Relaxed point defects in Zn3I2O9 (R3)

Each is one defect in a periodic cell, named by the atoms that it adds and removes. Nearby atoms may have rearranged, and its site needn't be the most stable one. Unless it was free, the lattice is the bulk crystal's, which may come from another functional.

One interstitial I atom (I17O72Zn24, charge +1), loosely relaxed in r2SCAN+rVV10:
113
Lattice="-10.4578 0 0 -5.2289 -9.0567 0 -5.2289 -3.0189 14.6059" pbc="T T T"
Zn -10.477 -6.056 0.622
Zn -2.707 -1.435 0.622
Zn -5.309 -6.027 0.655
Zn -7.845 -1.489 0.71
O -11.707 -7.578 1.018
O -5.988 -4.204 1.029
O -13.852 -6.223 1.066
O -11.273 -4.278 1.073
O -8.981 -3.089 1.11
O -3.697 -3.079 1.111
O -11.209 -1.745 1.108
O -5.889 -1.636 1.111
O -13.975 -8.824 1.176
O -8.708 -8.78 1.211
O -6.432 -7.516 1.168
O -8.599 -6.194 1.241
Zn -15.837 -9.035 1.739
Zn -13.078 -4.549 1.923
Zn -7.79 -4.441 1.926
Zn -10.542 -8.961 1.956
I -13.142 -7.5 2.318
I -5.184 -2.972 2.308
I -10.472 -3.052 2.356
I -7.981 -7.407 2.59
O -12.3 -8.83 3.23
O -12.341 -6.073 3.187
O -9.797 -4.514 3.246
O -4.448 -4.425 3.229
O -6.76 -2.951 3.204
O -14.713 -7.406 3.291
O -9.797 -7.4 3.281
O -7.16 -5.772 3.333
O -12.098 -3.043 3.282
O -9.551 -1.846 3.337
O -4.318 -1.657 3.269
O -6.338 -9.299 3.547
Zn -5.405 -5.828 4.517
Zn -2.444 -1.512 4.587
Zn -10.425 -6.055 4.693
I -15.497 -9.094 4.896
I -10.588 -9.193 5.205
I -13.112 -4.519 5.207
I -7.956 -4.077 5.158
O -8.785 -9.167 5.424
O -5.793 -7.525 5.44
O -8.842 -5.51 5.802
O -6.318 -4.49 5.833
O -11.081 -7.582 5.874
O -16.506 -10.154 5.976
O -11.531 -4.888 6.022
O -13.494 -2.913 5.984
O -14.283 -5.631 6.054
O -8.499 -2.768 6.35
O -11.093 -10.193 6.649
O -13.827 -8.668 6.577
Zn -12.93 -10.387 7.454
O -8.93 -7.706 7.567
I -7.058 -7.745 7.931
I -13.457 -7.457 7.931
I -10.419 -2.98 7.906
I -5.075 -3.075 8.126
O -9.442 -4.357 8.55
O -14.647 -10.706 8.698
O -15.102 -7.378 8.695
O -6.735 -2.598 8.798
O -9.299 -10.864 8.925
O -12.762 -8.845 8.89
O -11.207 -6.513 8.877
O -17.541 -9.166 9.018
O -7.082 -6.355 9.066
O -15.079 -4.521 9.092
O -11.784 -3.161 9.095
I -10.07 -7.974 9.179
Zn -10.371 -5.149 10.043
Zn -18.133 -10.85 10.076
Zn -15.824 -6.028 10.17
Zn -13.217 -10.692 10.274
O -11.322 -7.909 11.227
O -13.853 -5.986 11.179
O -6.386 -4.542 11.241
O -11.37 -10.587 11.316
O -8.948 -9.248 11.325
O -14.171 -9.138 11.267
O -16.539 -7.717 11.259
O -8.829 -5.894 11.262
O -13.872 -3.199 11.318
O -8.797 -3.193 11.325
O -16.526 -10.552 11.357
O -11.48 -4.509 11.473
I -15.764 -9.099 12.219
Zn -13.133 -7.641 12.229
Zn -7.96 -7.622 12.164
I -13.159 -4.626 12.246
I -7.948 -4.581 12.235
Zn -5.292 -3.136 12.241
I -10.546 -9.226 12.283
Zn -10.548 -3.027 12.584
O -7.262 -5.982 13.329
O -14.721 -4.58 13.338
O -12.052 -9.053 13.44
O -17.283 -8.993 13.379
O -9.719 -7.897 13.389
O -14.923 -7.835 13.394
O -12.482 -5.989 13.401
O -9.86 -10.547 13.459
O -15.06 -10.392 13.502
O -9.424 -4.521 13.484
O -7.126 -3.355 13.466
O -12.418 -3.386 13.552
Zn -10.541 -6.135 13.841
Zn -18.362 -10.585 13.879
Zn -15.821 -6.127 13.918
Zn -13.116 -10.622 14.136

One interstitial I atom (I17O72Zn24, charge +3), loosely relaxed in r2SCAN+rVV10:
113
Lattice="-10.4578 0 0 -5.2289 -9.0567 0 -5.2289 -3.0189 14.6059" pbc="T T T"
Zn -2.612 -1.499 0.544
Zn -10.467 -6.037 0.59
Zn -5.222 -6.028 0.558
Zn -7.848 -1.494 0.581
O -13.876 -8.801 1.183
O -8.629 -8.801 1.176
O -11.576 -7.613 1.201
O -6.348 -7.59 1.199
O -13.765 -6.218 1.192
O -8.546 -6.215 1.202
O -11.263 -4.276 1.187
O -6.039 -4.285 1.188
O -8.975 -3.063 1.179
O -3.748 -3.064 1.173
O -11.153 -1.677 1.169
O -5.934 -1.69 1.162
Zn -13.086 -4.515 1.942
Zn -7.857 -4.515 1.942
Zn -10.447 -9.059 1.979
Zn -15.686 -9.047 2.002
I -13.075 -7.55 2.394
I -7.845 -7.545 2.4
I -10.471 -3.001 2.38
I -5.246 -3.006 2.377
O -7.08 -8.955 3.349
O -14.676 -7.507 3.344
O -9.448 -7.521 3.345
O -12.229 -6.19 3.343
O -9.707 -4.401 3.345
O -4.483 -4.409 3.336
O -6.849 -2.962 3.333
O -12.078 -2.945 3.319
O -9.635 -1.635 3.339
O -4.428 -1.62 3.316
O -12.326 -8.963 3.352
O -7.013 -6.183 3.368
Zn -5.236 -6.061 4.694
Zn -10.518 -6.033 4.69
Zn -7.864 -1.483 4.661
Zn -2.639 -1.469 4.689
I -13.089 -4.507 5.132
I -15.711 -9.055 5.248
I -10.482 -9.037 5.232
I -7.881 -4.536 5.168
O -14.1 -5.78 5.947
O -3.316 -2.99 5.877
O -11.529 -10.295 6.034
O -8.888 -9.327 6.042
O -11.07 -7.508 6.015
O -5.806 -7.519 6.036
O -8.926 -5.779 5.957
O -6.286 -4.804 6.018
O -11.483 -4.711 5.966
O -8.402 -3.004 6.01
O -11.526 -1.272 6.015
O -14.106 -9.36 6.051
I -5.474 -3.123 7.802
I -10.182 -2.943 7.99
I -13.078 -7.647 8.066
I -7.925 -7.564 8.063
O -4.864 -4.76 8.505
I -13.22 -4.211 8.733
O -3.946 -2.406 8.707
O -17.679 -9.048 8.829
O -9.678 -4.458 8.799
O -14.595 -10.689 8.879
O -9.545 -7.478 8.865
O -14.631 -7.402 8.931
O -12.142 -6.198 8.856
O -7.065 -6.249 8.95
O -6.81 -2.829 8.916
O -12.307 -8.985 8.968
O -11.819 -2.766 9.014
Zn -15.876 -6.197 10.023
Zn -10.327 -6.063 10.001
Zn -13.03 -10.481 10.151
Zn -18.215 -10.323 10.186
O -16.475 -10.413 11.316
O -11.223 -10.411 11.254
O -14.071 -9.028 11.312
O -8.838 -9.012 11.313
O -16.505 -7.656 11.318
O -11.237 -7.604 11.297
O -8.668 -5.889 11.306
O -13.916 -5.839 11.299
O -11.468 -4.524 11.278
O -6.213 -4.542 11.264
O -8.617 -3.087 11.265
O -13.82 -3.013 11.362
I -15.668 -9.026 12.246
I -10.463 -9.013 12.212
Zn -13.069 -7.49 12.244
I -13.062 -4.486 12.243
I -7.825 -4.492 12.181
Zn -10.44 -3.002 12.26
Zn -5.219 -2.989 12.271
Zn -7.843 -7.505 12.352
O -9.783 -10.348 13.45
O -11.966 -8.955 13.423
O -12.393 -5.843 13.444
O -7.155 -5.824 13.439
O -9.32 -4.402 13.43
O -6.999 -3.237 13.408
O -14.994 -10.366 13.462
O -17.173 -8.961 13.472
O -14.864 -7.757 13.453
O -9.646 -7.764 13.456
O -14.558 -4.396 13.464
O -12.221 -3.25 13.466
Zn -18.306 -10.551 13.838
Zn -15.678 -5.991 13.823
Zn -10.452 -5.987 13.816
Zn -13.063 -10.552 13.865

One interstitial I atom (I17O72Zn24, charge +5), loosely relaxed in r2SCAN+rVV10:
113
Lattice="-10.4578 0 0 -5.2289 -9.0567 0 -5.2289 -3.0189 14.6059" pbc="T T T"
Zn -10.457 -6.077 0.579
Zn -5.206 -6.058 0.587
Zn -2.562 -1.551 0.593
Zn -7.836 -1.524 0.73
O -8.596 -8.867 1.194
O -11.591 -7.637 1.225
O -6.324 -7.627 1.197
O -8.53 -6.276 1.169
O -13.763 -6.249 1.241
O -11.22 -4.306 1.208
O -5.996 -4.297 1.221
O -3.731 -3.094 1.183
O -11.109 -1.739 1.219
O -5.906 -1.706 1.229
O -13.877 -8.834 1.272
O -8.92 -3.11 1.285
Zn -15.697 -9.087 2.021
Zn -10.424 -9.061 2.007
Zn -7.812 -4.596 1.966
Zn -13.051 -4.541 2.012
I -7.821 -7.587 2.401
I -5.201 -3.031 2.439
I -13.069 -7.565 2.468
I -10.444 -3.057 2.459
O -9.425 -7.569 3.339
O -7.014 -6.192 3.347
O -12.307 -8.971 3.422
O -7.018 -8.97 3.378
O -14.673 -7.516 3.44
O -12.218 -6.198 3.396
O -9.718 -4.47 3.42
O -4.413 -4.437 3.372
O -12.074 -3.012 3.367
O -6.783 -2.978 3.407
O -9.638 -1.678 3.436
O -4.345 -1.664 3.371
Zn -5.198 -6.061 4.682
Zn -2.629 -1.58 4.686
Zn -10.463 -6.035 4.752
Zn -7.776 -1.535 4.767
I -7.816 -4.544 5.226
I -15.679 -9.117 5.302
I -10.409 -9.059 5.263
I -13.07 -4.572 5.29
O -8.775 -9.34 6.022
O -8.844 -5.822 6.014
O -6.203 -4.866 5.994
O -11.449 -10.304 6.083
O -14.069 -9.331 6.135
O -10.984 -7.537 6.077
O -14.104 -5.856 6.07
O -11.475 -4.82 6.135
O -13.65 -3.04 6.072
O -8.37 -3.026 6.08
O -11.432 -1.389 6.06
O -16.323 -7.622 6.168
I -7.627 -7.58 7.814
I -10.42 -3.01 7.941
I -13.12 -7.713 7.954
I -5.231 -2.984 8.101
O -17.527 -8.989 8.746
O -6.876 -6.235 8.702
O -12.381 -9.059 8.847
O -9.509 -7.405 8.807
O -9.7 -4.644 8.769
O -14.762 -10.851 8.867
O -9.416 -10.836 8.932
O -14.604 -7.383 8.877
O -12.038 -6.154 8.868
O -14.982 -4.539 8.901
O -12.012 -2.974 8.858
O -6.783 -2.902 8.99
Zn -13.144 -4.494 9.455
I -10.304 -6.13 9.848
Zn -18.238 -10.396 10.044
Zn -15.828 -6.095 10.046
Zn -13.025 -10.605 10.084
O -14.042 -9.101 11.243
O -11.228 -7.743 11.239
O -8.485 -5.975 11.215
O -13.752 -5.873 11.237
O -8.609 -3.187 11.233
O -11.214 -10.482 11.284
O -16.505 -10.437 11.262
O -8.802 -9.045 11.27
O -16.463 -7.665 11.272
O -6.166 -4.592 11.31
O -11.501 -4.459 11.26
O -13.807 -3.224 11.276
I -15.643 -9.064 12.179
I -10.394 -9.123 12.22
Zn -13.038 -7.582 12.248
I -7.785 -4.522 12.213
Zn -5.178 -3.052 12.239
Zn -10.418 -3.004 12.268
Zn -7.788 -7.578 12.376
I -13.033 -4.548 12.353
O -14.974 -10.416 13.4
O -9.698 -10.441 13.431
O -11.897 -8.998 13.429
O -14.812 -7.8 13.395
O -9.605 -7.826 13.422
O -12.313 -5.918 13.447
O -9.329 -4.491 13.36
O -6.997 -3.271 13.426
O -17.119 -8.982 13.458
O -7.155 -5.868 13.465
O -14.535 -4.501 13.513
O -12.213 -3.29 13.515
Zn -13.049 -10.562 13.882
Zn -15.685 -6.089 13.928
Zn -18.235 -10.562 13.951
Zn -10.388 -6.067 13.975

One interstitial I atom (I17O72Zn24, charge +7), loosely relaxed in r2SCAN+rVV10:
113
Lattice="-10.4578 0 0 -5.2289 -9.0567 0 -5.2289 -3.0189 14.6059" pbc="T T T"
Zn -10.459 -6.042 0.312
Zn -5.192 -6.069 0.53
Zn -7.882 -1.515 0.523
Zn -2.604 -1.462 0.525
O -13.844 -8.81 1.165
O -8.635 -8.811 1.224
O -6.357 -7.585 1.166
O -13.766 -6.222 1.22
O -8.962 -3.07 1.217
O -11.167 -1.709 1.163
O -5.93 -4.328 1.329
O -3.742 -2.975 1.327
O -6.011 -1.75 1.332
O -11.472 -7.506 1.397
O -8.678 -6.184 1.392
O -11.213 -4.421 1.388
Zn -15.682 -9.054 1.91
Zn -10.451 -9.101 1.891
Zn -13.106 -4.503 1.865
Zn -7.802 -4.5 1.861
I -13.118 -7.58 2.394
I -7.784 -7.569 2.395
I -10.462 -2.955 2.389
I -5.227 -3.017 2.527
Zn -10.456 -6.036 3.049
O -7.019 -8.977 3.347
O -14.722 -7.535 3.339
O -9.626 -1.587 3.339
O -12.359 -8.965 3.397
O -6.965 -6.217 3.393
O -12.044 -2.923 3.386
O -9.346 -7.59 3.457
O -12.355 -6.218 3.458
O -4.321 -4.364 3.514
O -9.665 -4.297 3.454
O -6.85 -3.128 3.512
O -4.509 -1.553 3.506
Zn -5.223 -6.043 4.596
Zn -7.851 -1.504 4.592
Zn -2.603 -1.495 4.593
I -15.68 -9.05 5.228
I -10.477 -8.961 5.234
I -12.984 -4.55 5.223
I -7.91 -4.587 5.222
O -11.513 -10.237 5.936
O -8.874 -9.314 5.946
O -14.087 -5.764 5.938
O -6.296 -4.855 5.943
O -13.564 -3.015 5.935
O -8.409 -3.022 5.936
O -16.775 -10.235 6.082
O -14.113 -9.402 6.099
O -16.167 -7.513 6.086
O -11.12 -7.452 6.449
O -8.92 -5.917 6.411
O -11.348 -4.767 6.425
I -10.453 -6.032 7.521
I -13.338 -7.808 7.985
I -7.488 -7.651 7.977
I -10.547 -2.657 7.974
I -5.228 -3.023 8.14
O -9.93 -4.615 8.632
O -9.487 -7.177 8.651
O -11.925 -6.29 8.653
O -12.451 -9.104 8.803
O -6.806 -6.233 8.789
O -12.114 -2.779 8.79
O -9.598 -10.696 8.932
O -14.921 -4.458 8.936
O -6.861 -2.964 8.923
O -14.81 -10.692 9.05
O -17.548 -9.003 9.05
O -14.711 -7.478 9.054
Zn -12.981 -10.665 10.046
Zn -18.428 -10.609 10.046
Zn -15.662 -5.914 10.044
Zn -10.46 -6.043 10.528
O -8.621 -5.952 11.25
O -11.453 -4.494 11.249
O -16.554 -10.461 11.268
O -11.335 -10.448 11.343
O -14.042 -9.111 11.267
O -8.884 -9.053 11.27
O -11.302 -7.678 11.252
O -16.472 -7.605 11.267
O -13.851 -5.905 11.267
O -6.207 -4.595 11.339
O -8.641 -3.169 11.266
O -13.835 -3.081 11.337
I -15.69 -9.057 12.091
I -10.478 -9.05 12.205
I -7.846 -4.551 12.201
I -13.054 -4.523 12.2
Zn -7.843 -7.573 12.287
Zn -13.097 -7.546 12.291
Zn -10.44 -3.002 12.285
Zn -5.228 -3.021 12.253
O -14.998 -10.381 13.397
O -9.793 -10.382 13.435
O -17.18 -8.995 13.396
O -14.891 -7.799 13.396
O -9.662 -7.784 13.436
O -12.366 -5.861 13.434
O -9.349 -4.472 13.433
O -14.552 -4.446 13.429
O -7.034 -3.292 13.431
Zn -18.317 -10.585 13.526
Zn -13.053 -10.571 13.54
O -11.965 -8.944 13.457
Zn -15.698 -6.018 13.533
O -7.193 -5.891 13.454
O -12.223 -3.285 13.451
Zn -10.456 -6.036 13.909

One interstitial I atom (I17O72Zn24, charge -1), loosely relaxed in r2SCAN+rVV10:
113
Lattice="-10.4578 0 0 -5.2289 -9.0567 0 -5.2289 -3.0189 14.6059" pbc="T T T"
Zn -10.363 -5.995 0.489
Zn -5.189 -5.991 0.495
Zn -7.801 -1.443 0.523
Zn -2.582 -1.437 0.562
O -6.327 -7.585 0.84
O -13.854 -8.782 0.916
O -11.507 -7.484 0.893
O -11.168 -4.242 0.901
O -8.901 -3.032 0.905
O -11.114 -1.689 0.876
O -13.76 -6.202 0.989
O -8.458 -6.183 1.043
O -5.922 -4.182 0.97
O -3.711 -2.987 1.097
O -8.597 -8.754 1.179
O -5.919 -1.628 1.252
Zn -10.473 -8.916 1.646
Zn -15.607 -9.059 1.727
Zn -12.983 -4.45 1.779
Zn -7.788 -4.429 1.836
I -10.396 -2.972 2.158
I -7.632 -7.444 2.254
I -13.113 -7.422 2.371
I -5.177 -3.029 2.387
O -6.694 -6.003 2.944
O -11.983 -2.993 3.042
O -9.637 -1.565 3.032
O -6.763 -8.847 3.069
O -14.848 -7.435 3.108
O -12.473 -5.82 3.148
O -9.547 -4.311 3.065
O -4.363 -4.484 3.184
O -6.793 -3.179 3.242
O -4.329 -1.822 3.451
O -8.85 -7.193 3.569
I -10.758 -8.327 4.166
O -12.541 -9.17 4.382
Zn -5.162 -6.065 4.41
I -15.779 -9.219 5.061
I -7.993 -4.727 5.104
I -12.984 -4.418 5.104
Zn -3.457 -1.353 5.244
O -11.926 -1.202 5.646
O -5.834 -7.597 5.692
O -13.981 -5.828 5.661
O -6.29 -4.923 5.692
Zn -7.67 -1.376 5.721
O -8.383 -3.171 5.978
O -3.444 -3.15 6.081
O -11.546 -4.655 6.204
O -8.789 -5.847 6.294
O -14.634 -9.651 6.446
O -8.957 -9.122 6.726
O -5.958 -1.426 6.695
O -11.286 -7.822 6.83
Zn -10.557 -6.015 7.235
I -10.451 -9.193 7.813
I -13.38 -7.533 8.016
I -7.535 -7.449 8.017
I -10.527 -2.89 8.003
I -5.301 -3.449 8.059
O -9.31 -7.181 8.635
O -10.045 -4.575 8.618
O -12.659 -9.111 8.693
O -4.286 -2.016 8.688
O -12.234 -6.332 8.801
O -12.142 -2.791 8.768
O -6.835 -6.082 8.95
O -17.612 -8.916 8.987
O -14.845 -7.508 9.041
O -14.871 -4.669 9.033
O -6.813 -3.047 8.962
O -14.785 -10.891 9.058
Zn -13.072 -10.676 10.033
Zn -18.269 -10.596 10.01
Zn -10.473 -5.983 10.129
Zn -15.679 -6.068 10.188
O -11.268 -10.452 11.128
O -8.878 -9.073 11.052
O -11.226 -7.693 11.086
O -16.48 -10.467 11.195
O -14.049 -9.105 11.196
O -16.455 -7.656 11.22
O -13.813 -5.947 11.205
O -8.675 -5.925 11.197
O -11.438 -4.519 11.167
O -8.65 -3.194 11.213
O -13.818 -3.132 11.186
O -6.229 -4.555 11.264
I -15.664 -9.082 12.106
I -10.433 -9.073 12.061
Zn -7.824 -7.587 12.137
I -13.038 -4.534 12.116
Zn -13.045 -7.559 12.167
I -7.85 -4.562 12.159
Zn -10.442 -3.019 12.223
Zn -5.201 -3.027 12.176
O -9.739 -10.402 13.238
O -14.953 -10.419 13.313
O -17.19 -8.987 13.258
O -11.929 -8.946 13.261
O -14.832 -7.826 13.312
O -9.603 -7.811 13.254
O -12.329 -5.87 13.315
O -7.179 -5.918 13.316
O -14.563 -4.462 13.264
O -12.212 -3.297 13.331
O -9.351 -4.474 13.38
O -7.049 -3.279 13.356
Zn -13.022 -10.531 13.782
Zn -15.675 -6.051 13.769
Zn -18.243 -10.574 13.949
Zn -10.424 -6.081 13.883

One interstitial I atom (I17O72Zn24, charge -3), loosely relaxed in r2SCAN+rVV10:
113
Lattice="-10.4578 0 0 -5.2289 -9.0567 0 -5.2289 -3.0189 14.6059" pbc="T T T"
Zn -10.41 -5.971 0.544
Zn -2.656 -1.586 0.497
Zn -7.95 -1.502 0.524
Zn -5.386 -6.133 0.626
O -11.605 -7.477 0.843
O -11.183 -1.697 0.83
O -8.674 -8.972 0.851
O -13.915 -8.817 0.928
O -11.294 -4.249 0.934
Zn -10.503 -9.015 1.03
O -13.895 -6.275 1.001
O -6.062 -4.296 0.972
O -9.022 -3.076 0.956
O -3.859 -3.101 0.963
O -6.068 -1.726 1.133
O -6.433 -7.669 1.221
O -8.614 -6.189 1.233
Zn -15.689 -9.062 1.731
Zn -13.13 -4.51 1.719
Zn -7.924 -4.496 1.863
I -10.539 -2.942 2.162
I -5.3 -3.083 2.306
I -13.151 -7.467 2.354
I -7.926 -7.489 2.748
O -12.171 -2.884 2.976
O -9.836 -1.476 3.004
O -12.501 -5.84 3.092
O -4.442 -4.529 3.107
O -14.847 -7.457 3.22
O -9.74 -4.208 3.187
O -6.917 -3.282 3.177
O -6.841 -6.068 3.252
O -4.465 -1.89 3.338
O -12.365 -9.649 3.875
O -7.071 -8.908 3.934
I -10.757 -8.482 3.968
O -9.104 -6.799 4.176
Zn -5.154 -5.976 4.451
I -12.935 -4.345 4.996
Zn -8.085 -10.127 5.205
I -15.586 -9.056 5.209
I -7.925 -4.503 5.161
Zn -7.486 -1.24 5.605
O -14.02 -5.597 5.724
O -6.205 -4.66 5.692
O -16.088 -7.429 5.844
Zn -10.273 -6.349 5.827
O -3.104 -2.894 5.945
O -11.445 -4.766 5.997
O -8.333 -2.93 5.99
O -16.695 -10.131 6.177
O -14.144 -9.188 6.388
O -8.642 -5.506 6.523
O -8.886 -8.968 6.627
O -11.085 -10.397 6.662
O -11.221 -7.711 6.82
I -10.363 -9.083 7.753
I -5.153 -3.378 8.014
I -10.426 -2.999 8.04
I -13.298 -7.412 8.083
I -7.488 -7.417 8.062
O -12.538 -9.008 8.7
O -9.249 -7.219 8.658
O -4.166 -1.96 8.699
O -9.842 -4.499 8.846
O -12.05 -2.831 8.797
O -14.699 -10.788 8.895
O -6.69 -3.02 8.886
O -17.581 -8.904 9.011
O -14.823 -7.53 9.028
O -12.248 -6.294 9.042
O -6.801 -6.062 9.011
O -14.812 -4.681 8.963
Zn -18.229 -10.612 9.985
Zn -13.046 -10.642 9.973
Zn -10.456 -6.021 9.964
Zn -15.626 -6.083 10.172
O -11.283 -10.485 11.125
O -8.914 -9.135 11.085
O -8.654 -5.975 11.139
O -8.626 -3.211 11.111
O -16.462 -10.482 11.152
O -14.054 -9.105 11.227
O -16.436 -7.673 11.244
O -11.264 -7.745 11.19
O -11.467 -4.583 11.165
O -6.207 -4.612 11.23
O -13.839 -3.187 11.188
O -13.875 -5.992 11.276
I -15.673 -9.115 12.13
I -10.466 -9.14 12.121
Zn -7.853 -7.627 12.074
I -13.043 -4.574 12.127
I -7.855 -4.58 12.088
Zn -10.434 -3.053 12.101
Zn -13.052 -7.62 12.248
Zn -5.232 -3.074 12.165
O -17.24 -9.019 13.226
O -9.408 -4.526 13.222
O -7.04 -3.303 13.247
O -14.994 -10.461 13.303
O -9.76 -10.498 13.254
O -9.604 -7.881 13.272
O -12.351 -5.919 13.33
O -7.219 -5.933 13.298
O -14.553 -4.492 13.314
O -12.211 -3.312 13.314
O -11.941 -9.092 13.382
O -14.874 -7.861 13.374
Zn -15.727 -6.073 13.743
Zn -10.433 -6.155 13.82
Zn -18.305 -10.6 13.917
Zn -13.098 -10.684 14.148

One interstitial I atom (I17O72Zn24, charge +2, atomic moments summing to 0.8 μB), loosely relaxed in r2SCAN+rVV10:
113
Lattice="-10.4578 0 0 -5.2289 -9.0567 0 -5.2289 -3.0189 14.6059" pbc="T T T"
Zn -10.49 -6.062 0.611
Zn -5.313 -6.013 0.66
Zn -7.848 -1.488 0.717
Zn -2.718 -1.439 0.651
O -11.714 -7.582 1.027
O -6 -4.199 1.035
O -13.859 -6.223 1.071
O -11.278 -4.279 1.081
O -8.998 -3.081 1.109
O -3.707 -3.081 1.134
O -11.225 -1.745 1.112
O -5.892 -1.637 1.114
O -13.978 -8.822 1.166
O -8.714 -8.78 1.215
O -6.439 -7.51 1.151
O -8.619 -6.194 1.25
Zn -15.845 -9.03 1.713
Zn -13.085 -4.552 1.93
Zn -7.811 -4.439 1.926
Zn -10.548 -8.962 1.962
I -13.154 -7.502 2.327
I -5.199 -2.969 2.326
I -10.489 -3.048 2.366
I -7.988 -7.401 2.591
O -12.314 -8.83 3.24
O -12.358 -6.074 3.199
O -4.468 -4.423 3.25
O -6.782 -2.943 3.208
O -14.734 -7.414 3.292
O -9.802 -7.411 3.31
O -7.172 -5.766 3.336
O -9.799 -4.501 3.259
O -12.114 -3.049 3.297
O -9.57 -1.834 3.342
O -4.337 -1.647 3.291
O -6.375 -9.299 3.526
Zn -5.435 -5.831 4.515
Zn -2.491 -1.514 4.587
Zn -10.408 -6.013 4.685
I -15.543 -9.097 4.877
I -10.589 -9.141 5.214
I -13.126 -4.521 5.212
I -7.95 -4.064 5.175
O -5.824 -7.526 5.448
O -8.792 -9.149 5.475
O -8.841 -5.489 5.835
O -6.308 -4.478 5.846
O -11.061 -7.53 5.899
O -16.551 -10.155 5.963
O -11.535 -4.856 6.021
O -13.541 -2.924 5.986
O -14.27 -5.665 6.084
O -8.484 -2.734 6.347
O -13.797 -8.6 6.527
O -11.1 -10.103 6.695
Zn -12.961 -10.334 7.442
O -8.969 -7.745 7.739
I -13.484 -7.353 7.835
I -10.417 -2.944 7.905
I -7.04 -7.782 7.97
I -5.093 -3.033 8.114
O -15.123 -7.327 8.608
O -9.435 -4.314 8.551
O -14.627 -10.667 8.7
O -12.718 -8.711 8.844
O -6.746 -2.542 8.792
O -9.325 -10.804 8.929
O -11.047 -6.529 8.908
O -17.436 -9.236 8.995
I -10.282 -8.173 9.089
O -7.079 -6.418 9.131
O -15.1 -4.48 9.079
O -11.794 -3.134 9.069
Zn -18.135 -10.866 10.093
Zn -10.242 -5.144 10.078
Zn -15.801 -6.014 10.195
Zn -13.245 -10.767 10.298
O -13.856 -5.999 11.15
O -11.322 -7.915 11.197
O -16.506 -7.748 11.25
O -6.383 -4.546 11.233
O -11.341 -10.577 11.28
O -14.141 -9.171 11.258
O -8.946 -9.182 11.259
O -8.8 -5.937 11.271
O -8.809 -3.258 11.313
O -13.864 -3.212 11.301
O -16.509 -10.578 11.354
O -11.473 -4.527 11.436
I -15.739 -9.13 12.214
Zn -13.131 -7.655 12.227
Zn -7.917 -7.643 12.189
I -13.147 -4.643 12.225
Zn -5.284 -3.139 12.234
I -10.53 -9.223 12.272
I -7.927 -4.612 12.252
Zn -10.546 -3.06 12.584
O -7.231 -6.005 13.33
O -14.711 -4.596 13.314
O -9.819 -10.551 13.41
O -12.034 -9.067 13.422
O -17.263 -9.018 13.375
O -14.906 -7.863 13.393
O -9.714 -7.901 13.38
O -12.475 -6.015 13.369
O -15.04 -10.424 13.492
O -9.405 -4.552 13.487
O -12.405 -3.413 13.54
O -7.115 -3.363 13.453
Zn -18.339 -10.611 13.895
Zn -15.789 -6.144 13.934
Zn -10.546 -6.142 13.866
Zn -13.106 -10.637 14.143

One interstitial I atom (I17O72Zn24, charge +4, atomic moments summing to 0.8 μB), loosely relaxed in r2SCAN+rVV10:
113
Lattice="-10.4578 0 0 -5.2289 -9.0567 0 -5.2289 -3.0189 14.6059" pbc="T T T"
Zn -2.606 -1.498 0.541
Zn -10.463 -6.04 0.592
Zn -5.224 -6.024 0.551
Zn -7.836 -1.495 0.593
O -13.87 -8.806 1.179
O -8.623 -8.799 1.176
O -11.579 -7.615 1.203
O -6.346 -7.58 1.199
O -13.762 -6.228 1.182
O -8.551 -6.211 1.209
O -11.252 -4.275 1.194
O -6.031 -4.278 1.191
O -8.974 -3.057 1.181
O -3.749 -3.063 1.178
O -11.15 -1.679 1.182
O -5.925 -1.683 1.186
Zn -13.079 -4.516 1.916
Zn -7.851 -4.51 1.93
Zn -10.437 -9.054 1.985
Zn -15.688 -9.041 1.996
I -13.076 -7.554 2.398
I -7.843 -7.541 2.4
I -10.467 -3.001 2.393
I -5.241 -3.011 2.393
O -7.071 -8.944 3.348
O -14.677 -7.506 3.342
O -9.451 -7.531 3.348
O -4.479 -4.422 3.347
O -12.075 -2.954 3.336
O -6.844 -2.962 3.347
O -4.404 -1.646 3.348
O -12.328 -8.963 3.359
O -12.231 -6.186 3.353
O -7.022 -6.171 3.377
O -9.703 -4.401 3.361
O -9.627 -1.638 3.351
Zn -10.512 -6.061 4.687
Zn -5.246 -6.064 4.685
Zn -7.885 -1.472 4.663
Zn -2.628 -1.497 4.702
I -13.082 -4.53 5.135
I -15.715 -9.051 5.25
I -10.485 -9.059 5.231
I -7.886 -4.527 5.169
O -8.931 -5.776 5.947
O -8.893 -9.371 6.038
O -11.058 -7.532 6.028
O -5.821 -7.511 6.032
O -14.1 -5.794 5.954
O -11.502 -4.752 6.007
O -6.292 -4.791 6.037
O -8.423 -3.007 6.04
O -3.264 -3.043 5.985
O -11.521 -1.279 6.019
O -6.307 -1.268 6.037
O -14.112 -9.349 6.066
I -5.525 -3.118 7.77
I -7.964 -7.518 8.034
I -10.163 -2.939 7.978
I -13.11 -7.617 8.077
O -4.843 -4.732 8.532
O -3.977 -2.384 8.699
O -17.679 -8.993 8.781
O -9.693 -4.448 8.803
I -13.282 -4.115 8.816
O -14.612 -10.678 8.877
O -14.672 -7.399 8.927
O -9.57 -7.442 8.865
O -7.087 -6.195 8.894
O -12.209 -6.114 8.857
O -6.853 -2.82 8.878
O -12.331 -8.95 8.973
O -11.865 -2.736 8.985
Zn -15.933 -6.216 10.012
Zn -10.348 -6.057 10.033
Zn -13.041 -10.465 10.157
Zn -18.155 -10.224 10.178
O -11.212 -10.419 11.226
O -6.214 -4.556 11.25
O -11.452 -4.53 11.249
O -13.809 -3.124 11.216
O -16.468 -10.41 11.315
O -14.073 -9.029 11.305
O -8.83 -9 11.297
O -16.517 -7.669 11.314
O -11.231 -7.616 11.306
O -13.864 -5.857 11.259
O -8.659 -5.895 11.307
O -8.609 -3.093 11.262
I -10.451 -9.032 12.206
I -13.033 -4.524 12.24
I -7.821 -4.497 12.186
Zn -5.214 -3.007 12.238
I -15.661 -9.023 12.254
Zn -13.055 -7.512 12.251
Zn -10.426 -2.999 12.26
Zn -7.842 -7.507 12.365
O -9.757 -10.396 13.397
O -11.948 -8.983 13.422
O -14.846 -7.743 13.437
O -7.149 -5.828 13.445
O -14.547 -4.4 13.42
O -9.319 -4.402 13.428
O -12.231 -3.238 13.415
O -6.987 -3.243 13.4
O -14.985 -10.363 13.462
O -17.158 -8.957 13.485
O -9.636 -7.798 13.469
O -12.363 -5.848 13.451
Zn -13.055 -10.567 13.872
Zn -18.294 -10.542 13.887
Zn -15.674 -5.988 13.854
Zn -10.412 -6.006 13.852
